Relaxed structures from a DFT study of Ag on Ti's site at the prismatic ⟨a⟩ edge dislocation in Ti (P63/mmc)

They can include metastable forms and reference structures, such as a clean host or a free molecule. Learned potentials proposed many of the starting structures, and made any amorphous part.

The defect in the dipole's cell (AgTi647), relaxed in PBEsol with the first 424 atoms held:
648
Lattice="39.0903 0 0 1.3669 30.2865 0 0 0 9.1859" pbc="T T T"
Ti 26.39 1.419 0.001
Ti 23.411 1.481 0.001
Ti 20.424 1.571 0.001
Ti 2.349 1.72 0.001
Ti 17.387 1.731 0.001
Ti 5.351 1.794 0.001
Ti 8.366 1.8 0.001
Ti 11.387 1.804 0.001
Ti 14.396 1.802 0.001
Ti 24.913 3.932 0.001
Ti 27.893 3.876 0.001
Ti 30.874 3.868 0.001
Ti 33.861 3.909 0.001
Ti 21.937 4.013 0.001
Ti 36.849 3.979 0.001
Ti 0.764 4.079 0.001
Ti 18.945 4.115 0.001
Ti 3.854 4.269 0.001
Ti 6.862 4.295 0.001
Ti 9.87 4.295 0.001
Ti 12.877 4.305 0.001
Ti 15.878 4.289 0.001
Ti 26.432 6.398 0.001
Ti 29.382 6.362 0.001
Ti 32.337 6.375 0.001
Ti 35.302 6.436 0.001
Ti 23.477 6.478 0.001
Ti 38.282 6.525 0.001
Ti 2.228 6.642 0.002
Ti 20.506 6.574 0.001
Ti 17.483 6.685 0.001
Ti 5.391 6.898 0.001
Ti 8.375 6.884 0.002
Ti 11.351 6.891 0.001
Ti 14.333 6.92 0.001
Ti 27.943 8.894 0.002
Ti 30.827 8.877 0.002
Ti 33.71 8.913 0.002
Ti 25.071 8.961 0.001
Ti 36.578 9 0.001
Ti 22.211 9.059 0.001
Ti 39.423 9.109 0.001
Ti 19.377 9.171 0.001
Ti 3.113 9.296 0.001
Ti 16.602 9.344 0.001
Ti 5.839 9.607 0.001
Ti 8.523 9.632 0
Ti 11.192 9.638 0.001
Ti 13.875 9.627 0
Ti 29.385 11.42 0.002
Ti 26.554 11.479 0.002
Ti 23.729 11.575 0.001
Ti 20.923 11.703 0.001
Ti 1.561 11.802 0.001
Ti 18.141 11.864 0.001
Ti 4.327 12.024 0.001
Ti 15.372 12.058 0
Ti 7.117 12.158 0
Ti 9.85 12.176 0
Ti 12.583 12.172 0
Ti 25.189 14.102 0.001
Ti 22.401 14.231 0.001
Ti 19.621 14.385 0.001
Ti 16.836 14.532 0
Ti 5.649 14.619 0
Ti 14.035 14.642 0
Ti 8.451 14.713 0
Ti 11.234 14.721 0
Ti 23.858 16.759 0.001
Ti 21.082 16.904 0.001
Ti 18.288 17.035 0.001
Ti 15.478 17.134 0
Ti 7.008 17.199 0
Ti 12.66 17.216 0
Ti 9.834 17.254 0
Ti 22.557 19.407 0.001
Ti 19.756 19.527 0.001
Ti 16.933 19.626 0.001
Ti 8.393 19.742 0
Ti 14.098 19.705 0
Ti 11.25 19.751 0
Ti 21.252 21.999 0.001
Ti 18.423 22.095 0.001
Ti 9.806 22.24 0
Ti 12.693 22.23 0
Ti 15.567 22.177 0
Ti 23.085 24.453 0.001
Ti 17.145 24.63 0.001
Ti 20.098 24.551 0.001
Ti 8.299 24.703 0.001
Ti 11.252 24.716 0.001
Ti 14.201 24.69 0
Ti 21.702 26.948 0.001
Ti 6.763 27.138 0.001
Ti 15.732 27.129 0.001
Ti 18.709 27.059 0.001
Ti 9.754 27.17 0.001
Ti 12.748 27.167 0.001
Ti 23.264 29.322 0.001
Ti 20.234 29.476 0.001
Ti 5.241 29.573 0.001
Ti 8.236 29.614 0.001
Ti 11.249 29.623 0.001
Ti 14.257 29.614 0.001
Ti 17.243 29.571 0.001
Ti 24.876 0.684 2.297
Ti 21.884 0.766 2.297
Ti 0.867 0.935 2.298
Ti 18.854 0.921 2.297
Ti 3.864 1.004 2.298
Ti 6.856 1.041 2.298
Ti 9.875 1.048 2.298
Ti 12.889 1.037 2.298
Ti 15.872 0.995 2.297
Ti 26.385 3.129 2.298
Ti 29.379 3.104 2.298
Ti 32.376 3.125 2.298
Ti 23.403 3.187 2.298
Ti 35.368 3.178 2.298
Ti 20.412 3.292 2.297
Ti 38.373 3.281 2.298
Ti 2.346 3.454 2.298
Ti 5.339 3.489 2.298
Ti 8.357 3.471 2.298
Ti 11.383 3.473 2.298
Ti 14.395 3.491 2.297
Ti 17.376 3.454 2.297
Ti 24.949 5.619 2.298
Ti 27.9 5.572 2.298
Ti 30.854 5.567 2.298
Ti 33.814 5.604 2.298
Ti 22 5.694 2.297
Ti 36.776 5.669 2.298
Ti 0.678 5.772 2.298
Ti 19.022 5.796 2.297
Ti 3.771 5.925 2.298
Ti 6.843 5.861 2.298
Ti 9.865 5.852 2.298
Ti 12.887 5.869 2.298
Ti 15.95 5.94 2.297
Ti 29.377 8.042 2.298
Ti 23.627 8.146 2.298
Ti 26.494 8.072 2.298
Ti 32.266 8.056 2.298
Ti 35.148 8.111 2.298
Ti 20.787 8.239 2.297
Ti 38.002 8.199 2.298
Ti 1.756 8.311 2.298
Ti 7.156 8.42 2.299
Ti 9.861 8.409 2.297
Ti 12.566 8.43 2.298
Ti 17.958 8.35 2.297
Ti 4.507 8.522 2.297
Ti 15.214 8.545 2.297
Ti 27.948 10.547 2.298
Ti 30.805 10.533 2.298
Ti 25.107 10.613 2.298
Ti 22.278 10.708 2.297
Ti 19.467 10.822 2.297
Ti 39.325 10.765 2.298
Ti 3.027 10.933 2.298
Ti 8.491 11.031 2.296
Ti 11.216 11.036 2.297
Ti 16.682 10.976 2.297
Ti 5.783 11.106 2.297
Ti 13.925 11.126 2.296
Ti 26.55 13.103 2.298
Ti 23.738 13.198 2.298
Ti 20.94 13.322 2.297
Ti 18.159 13.468 2.297
Ti 4.312 13.583 2.297
Ti 15.382 13.616 2.296
Ti 7.101 13.678 2.296
Ti 9.845 13.676 2.296
Ti 12.59 13.691 2.296
Ti 22.398 15.835 2.297
Ti 19.62 15.993 2.297
Ti 16.836 16.133 2.297
Ti 5.642 16.208 2.297
Ti 14.029 16.231 2.296
Ti 8.444 16.283 2.297
Ti 11.225 16.29 2.296
Ti 21.103 18.517 2.297
Ti 18.306 18.656 2.297
Ti 6.988 18.82 2.297
Ti 12.653 18.835 2.297
Ti 15.484 18.76 2.297
Ti 9.82 18.866 2.297
Ti 22.653 21.05 2.297
Ti 19.839 21.173 2.297
Ti 16.987 21.277 2.297
Ti 8.358 21.395 2.297
Ti 11.242 21.402 2.297
Ti 14.12 21.357 2.297
Ti 21.61 23.662 2.297
Ti 15.668 23.847 2.297
Ti 18.626 23.76 2.297
Ti 9.772 23.919 2.297
Ti 12.721 23.905 2.297
Ti 23.175 26.125 2.297
Ti 20.179 26.227 2.297
Ti 17.201 26.312 2.297
Ti 8.265 26.399 2.297
Ti 11.247 26.414 2.297
Ti 14.226 26.38 2.297
Ti 24.735 28.515 2.297
Ti 21.695 28.668 2.297
Ti 6.75 28.849 2.297
Ti 15.731 28.833 2.297
Ti 18.706 28.764 2.297
Ti 9.744 28.885 2.297
Ti 12.745 28.879 2.297
Ti 26.39 1.419 4.594
Ti 23.411 1.481 4.594
Ti 20.424 1.571 4.594
Ti 2.349 1.72 4.594
Ti 17.387 1.73 4.594
Ti 5.351 1.794 4.594
Ti 8.366 1.8 4.594
Ti 11.387 1.803 4.594
Ti 14.396 1.802 4.594
Ti 24.913 3.932 4.594
Ti 27.893 3.875 4.594
Ti 30.874 3.868 4.594
Ti 33.861 3.909 4.594
Ti 21.937 4.013 4.594
Ti 36.849 3.979 4.594
Ti 0.764 4.079 4.594
Ti 18.945 4.115 4.594
Ti 3.854 4.269 4.594
Ti 6.862 4.295 4.594
Ti 9.87 4.295 4.594
Ti 12.877 4.305 4.594
Ti 15.878 4.289 4.594
Ti 26.432 6.398 4.594
Ti 29.382 6.362 4.594
Ti 32.337 6.375 4.594
Ti 35.302 6.436 4.594
Ti 23.477 6.478 4.594
Ti 38.282 6.525 4.594
Ti 2.228 6.642 4.595
Ti 20.506 6.574 4.594
Ti 17.483 6.685 4.594
Ti 5.39 6.898 4.594
Ti 8.375 6.884 4.595
Ti 11.351 6.89 4.594
Ti 14.332 6.92 4.594
Ti 27.943 8.894 4.594
Ti 30.827 8.877 4.595
Ti 33.71 8.913 4.595
Ti 25.071 8.961 4.594
Ti 36.578 9 4.594
Ti 22.211 9.059 4.594
Ti 39.423 9.109 4.594
Ti 19.377 9.171 4.594
Ti 3.113 9.296 4.594
Ti 16.602 9.344 4.594
Ti 5.839 9.607 4.594
Ti 8.523 9.632 4.593
Ti 11.192 9.638 4.594
Ti 13.875 9.628 4.593
Ti 29.385 11.419 4.595
Ti 26.554 11.479 4.594
Ti 23.729 11.575 4.594
Ti 20.923 11.703 4.594
Ti 1.561 11.802 4.594
Ti 18.142 11.864 4.594
Ti 4.327 12.024 4.593
Ti 15.372 12.058 4.593
Ti 7.117 12.158 4.593
Ti 9.85 12.176 4.593
Ti 12.583 12.172 4.593
Ti 25.189 14.102 4.594
Ti 22.401 14.23 4.594
Ti 19.621 14.385 4.594
Ti 16.836 14.532 4.593
Ti 5.649 14.619 4.593
Ti 14.035 14.642 4.593
Ti 8.451 14.714 4.593
Ti 11.234 14.721 4.593
Ti 23.858 16.759 4.594
Ti 21.082 16.904 4.594
Ti 18.288 17.035 4.594
Ti 15.478 17.134 4.593
Ti 7.008 17.199 4.593
Ti 12.66 17.216 4.593
Ti 9.834 17.254 4.593
Ti 22.557 19.407 4.594
Ti 19.756 19.527 4.594
Ti 16.933 19.626 4.593
Ti 8.393 19.742 4.593
Ti 14.098 19.705 4.593
Ti 11.25 19.751 4.593
Ti 21.252 21.999 4.594
Ti 18.423 22.095 4.593
Ti 9.806 22.24 4.593
Ti 12.693 22.23 4.593
Ti 15.567 22.177 4.593
Ti 23.085 24.453 4.594
Ti 17.145 24.63 4.593
Ti 20.098 24.551 4.594
Ti 8.299 24.703 4.593
Ti 11.252 24.716 4.593
Ti 14.201 24.69 4.593
Ti 21.702 26.948 4.594
Ti 6.763 27.138 4.594
Ti 15.732 27.129 4.594
Ti 18.709 27.059 4.594
Ti 9.754 27.17 4.594
Ti 12.748 27.167 4.594
Ti 23.264 29.322 4.594
Ti 20.234 29.476 4.594
Ti 5.241 29.573 4.594
Ti 8.236 29.614 4.594
Ti 11.249 29.623 4.594
Ti 14.257 29.615 4.594
Ti 17.243 29.571 4.594
Ti 24.876 0.684 6.89
Ti 21.884 0.766 6.89
Ti 0.867 0.935 6.891
Ti 18.854 0.92 6.89
Ti 3.864 1.004 6.89
Ti 6.856 1.041 6.891
Ti 9.875 1.048 6.891
Ti 12.889 1.037 6.89
Ti 15.872 0.995 6.89
Ti 26.385 3.129 6.891
Ti 29.379 3.104 6.891
Ti 32.376 3.125 6.891
Ti 23.403 3.187 6.89
Ti 35.368 3.178 6.891
Ti 20.412 3.292 6.89
Ti 38.373 3.281 6.891
Ti 2.346 3.454 6.891
Ti 5.339 3.489 6.891
Ti 8.357 3.471 6.891
Ti 11.383 3.473 6.891
Ti 14.395 3.491 6.89
Ti 17.376 3.454 6.89
Ti 24.949 5.619 6.891
Ti 27.901 5.572 6.891
Ti 30.854 5.567 6.891
Ti 33.814 5.604 6.891
Ti 22 5.694 6.89
Ti 36.776 5.669 6.891
Ti 0.678 5.773 6.891
Ti 19.022 5.796 6.89
Ti 3.771 5.925 6.891
Ti 6.843 5.861 6.89
Ti 9.865 5.852 6.891
Ti 12.887 5.869 6.891
Ti 15.95 5.94 6.89
Ti 29.377 8.042 6.891
Ti 23.627 8.146 6.891
Ti 26.494 8.072 6.891
Ti 32.266 8.056 6.891
Ti 35.148 8.111 6.891
Ti 20.787 8.239 6.89
Ti 38.002 8.199 6.891
Ti 1.756 8.311 6.891
Ti 7.156 8.42 6.893
Ti 9.861 8.409 6.89
Ti 12.566 8.43 6.89
Ti 17.958 8.35 6.89
Ti 4.507 8.522 6.89
Ti 15.214 8.545 6.89
Ti 27.948 10.547 6.891
Ti 30.805 10.533 6.891
Ti 25.107 10.613 6.891
Ti 22.278 10.708 6.89
Ti 19.467 10.822 6.89
Ti 39.325 10.765 6.891
Ti 3.027 10.933 6.891
Ti 8.491 11.031 6.889
Ti 11.216 11.037 6.89
Ti 16.682 10.977 6.89
Ti 5.783 11.106 6.89
Ti 13.925 11.126 6.889
Ti 26.55 13.103 6.891
Ti 23.738 13.198 6.891
Ti 20.94 13.322 6.89
Ti 18.159 13.468 6.89
Ti 4.312 13.583 6.89
Ti 15.382 13.616 6.889
Ti 7.101 13.678 6.889
Ti 9.845 13.676 6.89
Ti 12.59 13.691 6.889
Ti 22.398 15.835 6.89
Ti 19.62 15.993 6.89
Ti 16.835 16.133 6.89
Ti 5.642 16.209 6.89
Ti 14.029 16.231 6.89
Ti 8.444 16.283 6.89
Ti 11.226 16.29 6.89
Ti 21.103 18.517 6.89
Ti 18.306 18.656 6.89
Ti 6.988 18.82 6.89
Ti 12.653 18.835 6.89
Ti 15.484 18.76 6.89
Ti 9.82 18.866 6.89
Ti 22.653 21.05 6.89
Ti 19.839 21.173 6.89
Ti 16.987 21.277 6.89
Ti 8.358 21.395 6.89
Ti 11.242 21.402 6.89
Ti 14.12 21.357 6.89
Ti 21.61 23.662 6.89
Ti 15.668 23.847 6.89
Ti 18.626 23.76 6.89
Ti 9.772 23.919 6.89
Ti 12.721 23.905 6.89
Ti 23.175 26.124 6.89
Ti 20.179 26.227 6.89
Ti 17.201 26.312 6.89
Ti 8.265 26.399 6.89
Ti 11.247 26.414 6.89
Ti 14.226 26.38 6.89
Ti 24.735 28.515 6.89
Ti 21.695 28.668 6.89
Ti 6.75 28.849 6.89
Ti 15.731 28.832 6.89
Ti 18.706 28.764 6.89
Ti 9.744 28.885 6.89
Ti 12.745 28.879 6.89
Ti 29.39 1.381 0.001
Ti 32.385 1.407 0.001
Ti 35.374 1.466 0.002
Ti 38.377 1.55 0.002
Ti 32.224 11.429 0.001
Ti 35.054 11.506 0.001
Ti 37.871 11.626 0.001
Ti 27.994 14.015 0.002
Ti 30.79 13.972 0.001
Ti 33.585 14.027 0.001
Ti 36.386 14.135 0.001
Ti 39.16 14.315 0.001
Ti 2.848 14.493 0.001
Ti 26.634 16.628 0.001
Ti 29.413 16.571 0.001
Ti 32.149 16.581 0.001
Ti 34.921 16.641 0
Ti 37.689 16.822 0.001
Ti 1.374 16.993 0.001
Ti 4.188 17.104 0.001
Ti 33.489 19.142 0
Ti 28.071 19.153 0.001
Ti 30.792 19.23 0.001
Ti 25.329 19.261 0.001
Ti 36.184 19.267 0.001
Ti 38.953 19.492 0
Ti 2.706 19.591 0.001
Ti 5.545 19.678 0.001
Ti 26.775 21.732 -0.001
Ag 34.701 21.804 -0.001
Ti 24.062 21.886 0.001
Ti 1.195 22.043 0.001
Ti 37.502 21.99 0.001
Ti 4.044 22.139 0.001
Ti 6.917 22.209 0.001
Ti 26.207 24.339 0.001
Ti 35.522 24.322 0.002
Ti 29.252 24.416 0.001
Ti 32.289 24.427 0.001
Ti 38.467 24.471 0
Ti 2.388 24.586 0.001
Ti 5.347 24.654 0.001
Ti 33.826 26.73 0.001
Ti 24.738 26.788 0.001
Ti 27.732 26.788 0.001
Ti 30.77 26.795 0.001
Ti 36.791 26.828 0.001
Ti 39.872 26.968 0.001
Ti 3.778 27.075 0.001
Ti 29.242 29.225 0.001
Ti 32.276 29.211 0.001
Ti 26.248 29.257 0.001
Ti 35.282 29.256 0.002
Ti 38.271 29.316 0.001
Ti 2.239 29.482 0.002
Ti 30.897 0.65 2.298
Ti 27.872 0.658 2.296
Ti 33.894 0.686 2.298
Ti 36.9 0.771 2.297
Ti 33.66 10.57 2.298
Ti 36.502 10.655 2.297
Ti 29.373 13.039 2.298
Ti 32.208 13.048 2.298
Ti 35.033 13.13 2.298
Ti 37.845 13.245 2.297
Ti 1.54 13.407 2.297
Ti 30.782 15.542 2.296
Ti 27.982 15.598 2.298
Ti 33.58 15.605 2.299
Ti 25.185 15.696 2.297
Ti 36.383 15.724 2.296
Ti 39.16 15.911 2.298
Ti 2.84 16.093 2.297
Ti 29.417 18.091 2.294
Ti 32.145 18.091 2.296
Ti 26.644 18.168 2.297
Ti 34.907 18.202 2.303
Ti 23.877 18.347 2.297
Ti 37.67 18.404 2.3
Ti 1.342 18.612 2.29
Ti 4.157 18.73 2.296
Ti 28.115 20.613 2.304
Ti 30.783 20.647 2.281
Ti 33.433 20.601 2.34
Ti 25.407 20.86 2.297
Ti 36.103 20.896 2.301
Ti 38.859 21.118 2.294
Ti 2.614 21.242 2.3
Ti 5.479 21.333 2.296
Ti 27.789 23.341 2.299
Ti 30.769 23.386 2.293
Ti 33.729 23.392 2.33
Ti 24.649 23.554 2.296
Ti 36.945 23.601 2.345
Ti 39.96 23.721 2.294
Ti 3.856 23.811 2.297
Ti 6.818 23.884 2.298
Ti 26.247 25.973 2.296
Ti 29.247 25.975 2.295
Ti 32.261 25.987 2.306
Ti 35.285 25.973 2.29
Ti 38.372 26.169 2.293
Ti 2.293 26.269 2.302
Ti 5.281 26.345 2.297
Ti 27.731 28.47 2.299
Ti 30.748 28.479 2.296
Ti 33.786 28.462 2.287
Ti 36.785 28.535 2.307
Ti 39.85 28.699 2.296
Ti 3.764 28.789 2.297
Ti 29.389 1.382 4.594
Ti 32.384 1.414 4.594
Ti 35.374 1.461 4.594
Ti 38.376 1.55 4.594
Ti 32.223 11.428 4.594
Ti 35.055 11.504 4.594
Ti 37.87 11.624 4.594
Ti 27.993 14.014 4.595
Ti 30.788 13.972 4.594
Ti 33.585 14.022 4.594
Ti 36.386 14.133 4.594
Ti 39.162 14.31 4.594
Ti 2.848 14.492 4.593
Ti 26.631 16.627 4.594
Ti 29.413 16.572 4.594
Ti 32.142 16.565 4.593
Ti 34.926 16.636 4.593
Ti 37.688 16.812 4.594
Ti 1.379 16.993 4.593
Ti 4.191 17.101 4.594
Ti 28.068 19.144 4.594
Ti 33.471 19.135 4.593
Ti 30.773 19.239 4.594
Ti 25.331 19.261 4.594
Ti 36.209 19.307 4.593
Ti 38.989 19.47 4.594
Ti 2.709 19.582 4.593
Ti 5.545 19.678 4.593
Ti 26.782 21.734 4.592
Ti 34.743 21.727 4.595
Ti 24.062 21.888 4.593
Ti 29.428 21.856 4.591
Ti 32.116 21.853 4.591
Ti 37.448 21.911 4.594
Ti 1.19 22.049 4.593
Ti 4.045 22.138 4.594
Ti 6.917 22.208 4.593
Ti 26.199 24.339 4.594
Ti 35.337 24.35 4.593
Ti 29.245 24.418 4.594
Ti 32.272 24.418 4.594
Ti 38.501 24.486 4.595
Ti 2.389 24.576 4.594
Ti 5.344 24.655 4.594
Ti 24.738 26.79 4.594
Ti 27.725 26.786 4.594
Ti 30.746 26.806 4.593
Ti 33.809 26.781 4.594
Ti 36.794 26.784 4.594
Ti 39.856 26.971 4.594
Ti 3.778 27.076 4.594
Ti 29.243 29.232 4.594
Ti 32.279 29.21 4.594
Ti 26.244 29.26 4.594
Ti 35.261 29.253 4.594
Ti 38.273 29.317 4.595
Ti 2.237 29.478 4.594
Ti 33.432 20.602 6.845
Ti 36.942 23.6 6.843
Ti 30.897 0.65 6.89
Ti 27.872 0.658 6.892
Ti 33.894 0.686 6.891
Ti 36.9 0.771 6.892
Ti 33.66 10.57 6.891
Ti 36.502 10.655 6.891
Ti 29.373 13.039 6.892
Ti 32.208 13.048 6.89
Ti 35.033 13.131 6.89
Ti 37.845 13.245 6.891
Ti 1.54 13.407 6.891
Ti 30.782 15.542 6.892
Ti 27.982 15.598 6.89
Ti 33.579 15.605 6.888
Ti 25.185 15.696 6.891
Ti 36.383 15.724 6.891
Ti 39.16 15.912 6.89
Ti 2.84 16.093 6.89
Ti 29.417 18.091 6.894
Ti 32.145 18.091 6.891
Ti 26.644 18.168 6.892
Ti 34.908 18.202 6.883
Ti 23.877 18.347 6.89
Ti 37.67 18.403 6.886
Ti 1.342 18.612 6.897
Ti 4.157 18.73 6.891
Ti 28.115 20.613 6.884
Ti 30.783 20.647 6.906
Ti 25.407 20.86 6.888
Ti 36.104 20.894 6.886
Ti 38.86 21.119 6.893
Ti 2.614 21.241 6.887
Ti 5.479 21.333 6.891
Ti 27.79 23.341 6.89
Ti 30.769 23.386 6.894
Ti 33.73 23.393 6.856
Ti 24.649 23.554 6.892
Ti 39.961 23.72 6.894
Ti 3.856 23.812 6.891
Ti 6.818 23.885 6.889
Ti 26.248 25.973 6.891
Ti 29.247 25.975 6.892
Ti 32.26 25.987 6.881
Ti 35.286 25.972 6.898
Ti 38.373 26.17 6.895
Ti 2.292 26.269 6.886
Ti 5.281 26.345 6.89
Ti 27.731 28.47 6.888
Ti 30.748 28.479 6.891
Ti 33.786 28.462 6.901
Ti 36.784 28.534 6.881
Ti 39.85 28.699 6.892
Ti 3.764 28.789 6.891
Ti 29.407 21.851 9.184
Ti 32.035 21.9 9.185
